Relaxed surfaces of Ru30MgZn4Si (P-1)

Miller indices refer to the conventional cell with roughly a = 5.4 Å, b = 7.2 Å, c = 25.4 Å, alpha = 90.0°, beta = 90.0°, gamma = 100.9°. A slab's termination, or an adsorbate's site, needn't be the most stable one. Unless it was free, the lattice is the bulk crystal's, which may come from another functional.

A (001) slab with C added as an adsorbate (CMg4Ru120Si4Zn16), relaxed in r2SCAN with the first 72 atoms held:
145
Lattice="4.0655 7.0318 0 -6.7325 7.0318 0 0 0 37.9886" pbc="T T F"
Mg -5.37 7.829 5.62
Mg 0.029 7.829 5.62
Zn -1.389 5.44 5.945
Zn -2.723 12.472 5.945
Zn -2.62 3.109 5.991
Zn -0.048 3.143 5.979
Zn -3.97 5.411 5.958
Zn 1.43 5.411 5.958
Zn -3.954 10.14 5.991
Zn -1.382 10.174 5.979
Ru -2.662 7.674 6.416
Ru 2.737 7.674 6.416
Ru -5.383 6.383 8.066
Ru 0.016 6.383 8.066
Ru 0.072 1.721 8.204
Ru 1.334 3.918 8.173
Ru -1.35 4.004 8.202
Ru -4.102 8.734 8.217
Ru 1.297 8.734 8.217
Ru -1.261 8.753 8.204
Ru 0.001 10.95 8.173
Ru -2.683 11.035 8.202
Si -2.686 6.234 8.318
Si 2.713 6.234 8.318
Ru -2.707 3.244 10.274
Ru 0.005 3.236 10.297
Ru -4.061 5.571 10.289
Ru -1.323 5.577 10.306
Ru 1.338 5.571 10.289
Ru -5.39 7.888 10.261
Ru -2.685 7.918 10.288
Ru 0.009 7.888 10.261
Ru 2.714 7.918 10.288
Ru -4.041 10.276 10.274
Ru -1.329 10.268 10.297
Ru -2.657 12.609 10.306
Ru 0.01 1.664 12.409
Ru -1.353 4 12.428
Ru 1.353 4.003 12.416
Ru -5.389 6.359 12.435
Ru -2.694 6.35 12.387
Ru 0.01 6.359 12.435
Ru 2.705 6.35 12.387
Ru -4.053 8.699 12.399
Ru -1.324 8.696 12.409
Ru 1.346 8.699 12.399
Ru -2.686 11.031 12.428
Ru 0.02 11.035 12.416
Ru -2.702 3.226 14.543
Ru -5.387 7.913 14.541
Ru -2.689 7.913 14.544
Ru 0.012 7.913 14.541
Ru 2.71 7.913 14.544
Ru -4.036 10.258 14.543
Ru 0.002 3.221 14.552
Ru -4.039 5.566 14.555
Ru -1.35 5.57 14.553
Ru 1.36 5.566 14.555
Ru -1.331 10.253 14.552
Ru -2.683 12.602 14.553
Ru -0.003 1.666 16.676
Ru -1.35 4.013 16.687
Ru 1.353 4.011 16.688
Ru -5.394 6.357 16.681
Ru -2.693 6.356 16.668
Ru 0.005 6.357 16.681
Ru 2.706 6.356 16.668
Ru -4.038 8.699 16.678
Ru -1.337 8.697 16.676
Ru 1.361 8.699 16.678
Ru -2.684 11.044 16.687
Ru 0.019 11.043 16.688
Ru -2.703 3.232 18.801
Ru 0 3.229 18.801
Ru -4.044 5.574 18.812
Ru -1.348 5.576 18.811
Ru 1.355 5.576 18.812
Ru -5.391 7.918 18.824
Ru -2.69 7.916 18.809
Ru 0.009 7.918 18.823
Ru 2.71 7.916 18.809
Ru -4.037 10.263 18.801
Ru -1.335 10.26 18.804
Ru -2.682 12.607 18.814
Ru -0.001 1.671 20.937
Ru -1.355 4.017 20.939
Ru 1.35 4.014 20.945
Ru -5.395 6.355 20.945
Ru 0.005 6.357 20.944
Ru -4.046 8.704 20.938
Ru -1.335 8.701 20.935
Ru 1.356 8.706 20.936
Ru -2.687 11.049 20.94
Ru 0.018 11.042 20.948
Ru -2.697 6.356 20.951
Ru 2.703 6.357 20.95
Ru -2.704 3.239 23.081
Ru -0.002 3.244 23.074
Ru -4.034 5.567 23.09
Ru -1.361 5.578 23.082
Ru 1.367 5.573 23.092
Ru -5.395 7.92 23.102
Ru -2.701 7.911 23.054
Ru 0.009 7.925 23.1
Ru 2.704 7.914 23.058
Ru -4.043 10.274 23.074
Ru -1.336 10.269 23.065
Ru -2.698 12.607 23.082
Ru -0.022 1.67 25.183
Ru -1.355 4.017 25.213
Ru 1.346 4.009 25.218
Ru -5.402 6.348 25.204
Ru -2.701 6.375 25.227
Ru 0.003 6.362 25.191
Ru 2.699 6.378 25.243
Ru -4.041 8.711 25.185
Ru -1.374 8.689 25.175
Ru 1.379 8.704 25.203
Ru -2.69 11.037 25.203
Ru 0.016 11.019 25.227
Si -5.407 8.016 27.181
Si 0.007 7.96 27.158
Ru -2.682 3.315 27.334
Ru -0.008 3.253 27.304
Ru -3.991 5.523 27.277
Ru -1.379 5.562 27.288
Ru 1.357 5.595 27.325
Ru -1.337 10.23 27.284
Ru -4.026 10.362 27.31
Ru -2.742 12.548 27.29
Ru -2.833 7.891 27.381
Ru 2.751 7.898 27.39
Ru -5.358 6.581 29.108
Zn -1.283 8.769 29.439
Zn 0.114 1.763 29.517
Zn -1.357 3.921 29.54
Zn 1.331 4.08 29.493
Ru 0.107 6.512 29.454
Zn 1.306 8.805 29.534
Zn -2.611 11.103 29.502
Zn -0.083 11.128 29.482
Zn -4.047 8.85 29.57
Mg -2.69 6.4 29.865
Mg 2.793 6.436 29.876
C -0.674 5.495 30.627

A (001) slab with C added as an adsorbate (CMg4Ru120Si4Zn16), relaxed in r2SCAN with the first 72 atoms held:
145
Lattice="4.0655 7.0318 0 -6.7325 7.0318 0 0 0 37.9886" pbc="T T F"
Mg -5.37 7.829 5.62
Mg 0.029 7.829 5.62
Zn -1.389 5.44 5.945
Zn -2.723 12.472 5.945
Zn -2.62 3.109 5.991
Zn -0.048 3.143 5.979
Zn -3.97 5.411 5.958
Zn 1.43 5.411 5.958
Zn -3.954 10.14 5.991
Zn -1.382 10.174 5.979
Ru -2.662 7.674 6.416
Ru 2.737 7.674 6.416
Ru -5.383 6.383 8.066
Ru 0.016 6.383 8.066
Ru 0.072 1.721 8.204
Ru 1.334 3.918 8.173
Ru -1.35 4.004 8.202
Ru -4.102 8.734 8.217
Ru 1.297 8.734 8.217
Ru -1.261 8.753 8.204
Ru 0.001 10.95 8.173
Ru -2.683 11.035 8.202
Si -2.686 6.234 8.318
Si 2.713 6.234 8.318
Ru -2.707 3.244 10.274
Ru 0.005 3.236 10.297
Ru -4.061 5.571 10.289
Ru -1.323 5.577 10.306
Ru 1.338 5.571 10.289
Ru -5.39 7.888 10.261
Ru -2.685 7.918 10.288
Ru 0.009 7.888 10.261
Ru 2.714 7.918 10.288
Ru -4.041 10.276 10.274
Ru -1.329 10.268 10.297
Ru -2.657 12.609 10.306
Ru 0.01 1.664 12.409
Ru -1.353 4 12.428
Ru 1.353 4.003 12.416
Ru -5.389 6.359 12.435
Ru -2.694 6.35 12.387
Ru 0.01 6.359 12.435
Ru 2.705 6.35 12.387
Ru -4.053 8.699 12.399
Ru -1.324 8.696 12.409
Ru 1.346 8.699 12.399
Ru -2.686 11.031 12.428
Ru 0.02 11.035 12.416
Ru -2.702 3.226 14.543
Ru -5.387 7.913 14.541
Ru -2.689 7.913 14.544
Ru 0.012 7.913 14.541
Ru 2.71 7.913 14.544
Ru -4.036 10.258 14.543
Ru 0.002 3.221 14.552
Ru -4.039 5.566 14.555
Ru -1.35 5.57 14.553
Ru 1.36 5.566 14.555
Ru -1.331 10.253 14.552
Ru -2.683 12.602 14.553
Ru -0.003 1.666 16.676
Ru -1.35 4.013 16.687
Ru 1.353 4.011 16.688
Ru -5.394 6.357 16.681
Ru -2.693 6.356 16.668
Ru 0.005 6.357 16.681
Ru 2.706 6.356 16.668
Ru -4.038 8.699 16.678
Ru -1.337 8.697 16.676
Ru 1.361 8.699 16.678
Ru -2.684 11.044 16.687
Ru 0.019 11.043 16.688
Ru -2.7 3.232 18.804
Ru 0 3.229 18.807
Ru -4.043 5.576 18.812
Ru -1.346 5.576 18.809
Ru 1.356 5.576 18.81
Ru -5.388 7.919 18.816
Ru -2.687 7.915 18.813
Ru 0.01 7.917 18.817
Ru 2.711 7.917 18.814
Ru -4.035 10.263 18.801
Ru -1.332 10.261 18.803
Ru -2.679 12.61 18.812
Ru 0 1.67 20.939
Ru -1.35 4.014 20.946
Ru 1.352 4.014 20.942
Ru 2.706 6.361 20.948
Ru -4.042 8.703 20.939
Ru -1.331 8.702 20.944
Ru 1.357 8.705 20.938
Ru 0.022 11.046 20.943
Ru -2.683 11.051 20.934
Ru -5.392 6.359 20.954
Ru -2.693 6.356 20.953
Ru 0.008 6.357 20.959
Ru -2.704 3.24 23.085
Ru 0.004 3.233 23.075
Ru -4.032 5.574 23.092
Ru -1.358 5.574 23.081
Ru 1.368 5.574 23.083
Ru -5.387 7.92 23.096
Ru -2.689 7.91 23.054
Ru 0.012 7.92 23.1
Ru 2.704 7.912 23.07
Ru -4.03 10.269 23.062
Ru -1.331 10.274 23.058
Ru -2.691 12.61 23.082
Ru -0.024 1.655 25.179
Ru -1.355 3.99 25.21
Ru 1.364 3.995 25.17
Ru 0.001 6.349 25.204
Ru -5.401 6.361 25.218
Ru -2.692 6.376 25.221
Ru 2.697 6.383 25.215
Ru -4.016 8.701 25.187
Ru -1.351 8.703 25.182
Ru 1.376 8.698 25.199
Ru -2.689 11.038 25.192
Ru 0.017 11.036 25.191
Si -5.32 8.002 27.182
Si -0.031 8.006 27.181
Ru -0.024 3.15 27.345
Ru -3.97 5.538 27.278
Ru -1.402 5.54 27.282
Ru 1.39 5.507 27.264
Ru -1.339 10.28 27.28
Ru -4.021 10.352 27.291
Ru -2.764 12.567 27.294
Ru -2.672 3.343 27.413
Ru -2.693 7.893 27.407
Ru 2.531 7.88 27.587
C -1.358 2.512 28.749
Ru -5.46 6.575 29.117
Ru 0.02 6.592 29.136
Zn 1.388 4.138 29.494
Zn -1.353 8.849 29.545
Zn -4.061 8.865 29.529
Zn -2.679 11.125 29.513
Zn -0.174 11.217 29.508
Zn -1.167 4.319 29.695
Zn 0.204 1.725 29.816
Zn 1.104 8.817 29.831
Mg -2.743 6.467 29.857
Mg 2.687 6.438 29.964
